Relaxed crystal structures

Fe2OF4 (Cc), relaxed in r2SCAN+U:
{"group": "Cc", "cell": {"a": 12.539, "b": 4.793, "c": 5.441, "beta": 104.14}, "sites": [["Fe", "4a", 0.148, 0.2198, 0.28], ["Fe", "4a", 0.3547, 0.2299, 0.718], ["O", "4a", 0.2122, 0.0699, 0.6226], ["F", "4a", 0.3084, 0.4255, 0.3736], ["F", "4a", 0.1176, 0.4408, 0.9714], ["F", "4a", 0.4091, 0.0721, 0.044], ["F", "4a", -0.0006, 0.0976, 0.2422]]}
